Relaxed surfaces of Ca2Ge3O8 (C2/m)

Miller indices refer to the conventional cell with roughly a = 11.0 Å, b = 5.9 Å, c = 5.0 Å, beta = 109.7°. A slab's termination, or an adsorbate's site, needn't be the most stable one. Unless it was free, the lattice is the bulk crystal's, which may come from another functional.

A (31-1) slab with OH added as an adsorbate (6 Ca, 9 Ge, 1 H and 25 O atoms, net moment 1 μB), relaxed in r2SCAN with the first 21 atoms held:
41
Lattice="6.7082 0 0 0.376 7.6574 0 0 0 23.1169" pbc="T T F"
O 6.141 6.885 6.245
O 3.286 6.303 6.366
O 2.955 1.277 6.649
Ge 4.619 7.494 6.881
Ca 0.717 0.617 7.21
Ca 6.693 5.06 7.429
O 5.184 1.345 7.639
Ge 3.793 2.517 7.649
O 2.131 3.806 7.699
O 4.619 4.107 7.666
Ge 3.172 5.417 7.942
O 1.641 6.422 8.463
O 4.505 6.589 8.526
O 0.848 1.772 9.208
O 3.455 2.372 9.403
Ge 1.814 3.263 9.661
O 0.423 4.518 9.751
O 2.909 4.843 9.966
Ca 4.283 0.414 10.22
Ge 1.476 6.023 10.308
Ca 5.002 3.974 10.397
O 6.812 7.262 10.607
O 2.565 7.488 10.872
Ge 0.792 1.113 10.992
O 1.781 2.644 11.389
O 5.812 1.981 11.495
O 4.809 5.712 11.748
O 1.174 5.578 12.193
Ge 6.214 6.117 12.667
O 0.808 0.67 12.899
Ca 3.083 6.849 13.095
Ge 5.795 1.548 13.259
O 5.411 7.593 13.411
Ca 1.734 3.623 13.451
O 4.38 2.624 13.703
O 6.227 4.917 14.029
O 0.233 2.214 14.434
O 3.286 5.026 14.38
Ge 4.735 4.126 14.628
O 4.992 3.748 16.317
H 5.743 3.151 16.417

A (31-1) slab with OH added as an adsorbate (6 Ca, 9 Ge, 1 H and 25 O atoms, net moment 1 μB), relaxed in r2SCAN with the first 21 atoms held:
41
Lattice="6.7082 0 0 0.376 7.6574 0 0 0 23.1169" pbc="T T F"
O 6.141 6.885 6.245
O 3.286 6.303 6.366
O 2.955 1.277 6.649
Ge 4.619 7.494 6.881
Ca 0.717 0.617 7.21
Ca 6.693 5.06 7.429
O 5.184 1.345 7.639
Ge 3.793 2.517 7.649
O 2.131 3.806 7.699
O 4.619 4.107 7.666
Ge 3.172 5.417 7.942
O 1.641 6.422 8.463
O 4.505 6.589 8.526
O 0.848 1.772 9.208
O 3.455 2.372 9.403
Ge 1.814 3.263 9.661
O 0.423 4.518 9.751
O 2.909 4.843 9.966
Ca 4.283 0.414 10.22
Ge 1.476 6.023 10.308
Ca 5.002 3.974 10.397
O 6.749 7.197 10.627
Ge 0.764 1.128 10.94
O 2.515 7.527 10.88
O 5.835 2.018 11.16
O 1.723 2.614 11.4
O 5.202 5.475 12.046
O 1.306 5.654 12.207
Ge 6.485 6.671 12.609
O 4.146 3.136 12.777
O 4.644 0.3 12.873
O 0.386 0.628 12.877
Ge 5.482 1.884 12.914
Ca 2.901 7.191 13.377
Ca 1.935 3.579 13.47
Ge 5.064 4.559 13.645
O 6.286 3.145 13.942
O 6.32 5.827 14.247
O 3.586 5.153 14.383
O 2.486 1.549 14.591
H 2.739 1.581 15.52

A (31-1) slab with OH added as an adsorbate (6 Ca, 9 Ge, 1 H and 25 O atoms, net moment 1 μB), relaxed in r2SCAN with the first 21 atoms held:
41
Lattice="6.7082 0 0 0.376 7.6574 0 0 0 23.1169" pbc="T T F"
O 6.141 6.885 6.245
O 3.286 6.303 6.366
O 2.955 1.277 6.649
Ge 4.619 7.494 6.881
Ca 0.717 0.617 7.21
Ca 6.693 5.06 7.429
O 5.184 1.345 7.639
Ge 3.793 2.517 7.649
O 2.131 3.806 7.699
O 4.619 4.107 7.666
Ge 3.172 5.417 7.942
O 1.641 6.422 8.463
O 4.505 6.589 8.526
O 0.848 1.772 9.208
O 3.455 2.372 9.403
Ge 1.814 3.263 9.661
O 0.423 4.518 9.751
O 2.909 4.843 9.966
Ca 4.283 0.414 10.22
Ge 1.476 6.023 10.308
Ca 5.002 3.974 10.397
O 6.762 7.215 10.611
O 2.512 7.546 10.853
Ge 0.687 1.136 11.047
O 5.779 2.037 11.298
O 1.681 2.628 11.41
O 5.259 5.54 12.006
O 1.345 5.625 12.158
O 3.951 3.412 12.45
Ge 6.549 6.72 12.611
O 4.658 0.263 12.725
O 0.542 0.53 12.888
Ge 4.917 2.007 13.002
Ca 2.947 7.179 13.309
Ca 1.853 3.678 13.441
Ge 5.022 4.689 13.603
O 5.966 3.133 13.962
O 6.354 5.828 14.211
O 3.37 1.763 14.306
O 3.522 5.192 14.345
H 3.672 1.731 15.219

A (31-1) slab with OH added as an adsorbate (6 Ca, 9 Ge, 1 H and 25 O atoms, net moment 1 μB), relaxed in r2SCAN with the first 21 atoms held:
41
Lattice="6.7082 0 0 0.376 7.6574 0 0 0 23.1169" pbc="T T F"
O 6.141 6.885 6.245
O 3.286 6.303 6.366
O 2.955 1.277 6.649
Ge 4.619 7.494 6.881
Ca 0.717 0.617 7.21
Ca 6.693 5.06 7.429
O 5.184 1.345 7.639
Ge 3.793 2.517 7.649
O 2.131 3.806 7.699
O 4.619 4.107 7.666
Ge 3.172 5.417 7.942
O 1.641 6.422 8.463
O 4.505 6.589 8.526
O 0.848 1.772 9.208
O 3.455 2.372 9.403
Ge 1.814 3.263 9.661
O 0.423 4.518 9.751
O 2.909 4.843 9.966
Ca 4.283 0.414 10.22
Ge 1.476 6.023 10.308
Ca 5.002 3.974 10.397
O 6.734 7.176 10.639
O 2.511 7.544 10.849
Ge 0.69 1.099 11.033
O 5.811 2.043 11.331
O 1.678 2.645 11.442
O 5.228 5.424 12.145
O 3.685 3.148 12.182
O 1.318 5.584 12.159
Ge 6.562 6.684 12.624
O 4.65 0.202 12.721
O 0.549 0.5 12.888
Ge 4.813 1.966 12.95
Ca 2.924 7.089 13.235
Ca 1.826 3.7 13.48
Ge 5.092 4.798 13.835
O 5.795 3.139 13.932
O 3.342 1.757 14.273
O 6.418 5.886 14.315
O 3.487 5.101 14.374
H 3.675 1.678 15.173

A (31-1) slab (6 Ca, 9 Ge and 24 O atoms), relaxed in r2SCAN with the first 21 atoms held:
39
Lattice="6.7082 0 0 0.376 7.6574 0 0 0 23.1169" pbc="T T F"
O 6.141 6.885 6.245
O 3.286 6.303 6.366
O 2.955 1.277 6.649
Ge 4.619 7.494 6.881
Ca 0.717 0.617 7.21
Ca 6.693 5.06 7.429
O 5.184 1.345 7.639
Ge 3.793 2.517 7.649
O 2.131 3.806 7.699
O 4.619 4.107 7.666
Ge 3.172 5.417 7.942
O 1.641 6.422 8.463
O 4.505 6.589 8.526
O 0.848 1.772 9.208
O 3.455 2.372 9.403
Ge 1.814 3.263 9.661
O 0.423 4.518 9.751
O 2.909 4.843 9.966
Ca 4.283 0.414 10.22
Ge 1.476 6.023 10.308
Ca 5.002 3.974 10.397
O 6.752 7.203 10.65
O 2.53 7.528 10.865
Ge 0.761 1.125 10.956
O 5.828 2.017 11.213
O 1.726 2.617 11.409
O 5.153 5.462 12.09
O 1.311 5.624 12.154
Ge 6.49 6.63 12.676
O 0.447 0.582 12.915
O 4.664 0.285 12.952
Ge 5.486 1.874 12.965
O 4.099 3.049 12.968
Ca 2.969 6.986 13.185
Ca 1.857 3.77 13.407
Ge 5.039 4.554 13.735
O 6.324 3.111 13.967
O 6.372 5.745 14.251
O 3.517 5.161 14.37

A (31-1) slab with OH added as an adsorbate (6 Ca, 9 Ge, 1 H and 25 O atoms, net moment 1 μB), relaxed in HSE06+D4 with the first 21 atoms held:
41
Lattice="6.7082 0 0 0.376 7.6574 0 0 0 23.1169" pbc="T T F"
O 6.141 6.885 6.245
O 3.286 6.303 6.366
O 2.955 1.277 6.649
Ge 4.619 7.494 6.881
Ca 0.717 0.617 7.21
Ca 6.693 5.06 7.429
O 5.184 1.345 7.639
Ge 3.793 2.517 7.649
O 2.131 3.806 7.699
O 4.619 4.107 7.666
Ge 3.172 5.417 7.942
O 1.641 6.422 8.463
O 4.505 6.589 8.526
O 0.848 1.772 9.208
O 3.455 2.372 9.403
Ge 1.814 3.263 9.661
O 0.423 4.518 9.751
O 2.909 4.843 9.966
Ca 4.283 0.414 10.22
Ge 1.476 6.023 10.308
Ca 5.002 3.974 10.397
O 6.735 7.181 10.631
O 2.502 7.542 10.842
Ge 0.689 1.103 11.016
O 5.805 2.041 11.317
O 1.699 2.633 11.429
O 5.238 5.421 12.117
O 1.312 5.596 12.146
O 3.669 3.13 12.151
Ge 6.555 6.691 12.594
O 4.642 0.201 12.693
O 0.536 0.504 12.863
Ge 4.817 1.958 12.922
Ca 2.909 7.106 13.212
Ca 1.825 3.714 13.434
Ge 5.086 4.811 13.801
O 5.77 3.149 13.895
O 3.352 1.751 14.243
O 3.48 5.111 14.32
O 6.401 5.9 14.281
H 3.686 1.682 15.139

A (31-1) slab (6 Ca, 9 Ge and 24 O atoms), relaxed in HSE06+D4 with the first 21 atoms held:
39
Lattice="6.7082 0 0 0.376 7.6574 0 0 0 23.1169" pbc="T T F"
O 6.141 6.885 6.245
O 3.286 6.303 6.366
O 2.955 1.277 6.649
Ge 4.619 7.494 6.881
Ca 0.717 0.617 7.21
Ca 6.693 5.06 7.429
O 5.184 1.345 7.639
Ge 3.793 2.517 7.649
O 2.131 3.806 7.699
O 4.619 4.107 7.666
Ge 3.172 5.417 7.942
O 1.641 6.422 8.463
O 4.505 6.589 8.526
O 0.848 1.772 9.208
O 3.455 2.372 9.403
Ge 1.814 3.263 9.661
O 0.423 4.518 9.751
O 2.909 4.843 9.966
Ca 4.283 0.414 10.22
Ge 1.476 6.023 10.308
Ca 5.002 3.974 10.397
O 6.755 7.204 10.643
Ge 0.761 1.122 10.937
O 2.524 7.528 10.857
O 5.833 2.012 11.183
O 1.72 2.611 11.395
O 5.162 5.478 12.055
O 1.307 5.637 12.142
Ge 6.487 6.647 12.645
O 4.661 0.303 12.921
O 0.437 0.587 12.889
Ge 5.488 1.885 12.927
O 4.112 3.067 12.913
Ca 2.967 6.994 13.158
Ca 1.868 3.774 13.357
Ge 5.042 4.567 13.685
O 6.321 3.128 13.916
O 6.349 5.765 14.215
O 3.516 5.158 14.319

A (31-1) slab with OH added as an adsorbate (6 Ca, 9 Ge, 1 H and 25 O atoms, net moment 1 μB), relaxed in HSE06+D4 with the first 21 atoms held:
41
Lattice="6.7082 0 0 0.376 7.6574 0 0 0 23.1169" pbc="T T F"
O 6.141 6.885 6.245
O 3.286 6.303 6.366
O 2.955 1.277 6.649
Ge 4.619 7.494 6.881
Ca 0.717 0.617 7.21
Ca 6.693 5.06 7.429
O 5.184 1.345 7.639
Ge 3.793 2.517 7.649
O 2.131 3.806 7.699
O 4.619 4.107 7.666
Ge 3.172 5.417 7.942
O 1.641 6.422 8.463
O 4.505 6.589 8.526
O 0.848 1.772 9.208
O 3.455 2.372 9.403
Ge 1.814 3.263 9.661
O 0.423 4.518 9.751
O 2.909 4.843 9.966
Ca 4.283 0.414 10.22
Ge 1.476 6.023 10.308
Ca 5.002 3.974 10.397
O 6.81 7.257 10.619
O 2.559 7.493 10.854
Ge 0.796 1.111 10.977
O 1.779 2.641 11.377
O 5.819 1.981 11.467
O 4.815 5.726 11.713
O 1.179 5.592 12.171
Ge 6.221 6.15 12.611
O 0.803 0.677 12.878
Ca 3.08 6.865 13.063
Ge 5.803 1.554 13.222
Ca 1.726 3.653 13.405
O 5.412 7.608 13.365
O 4.413 2.643 13.666
O 6.225 4.937 13.968
O 3.286 5.033 14.319
O 0.262 2.204 14.389
Ge 4.742 4.154 14.571
O 4.987 3.799 16.265
H 5.759 3.244 16.403
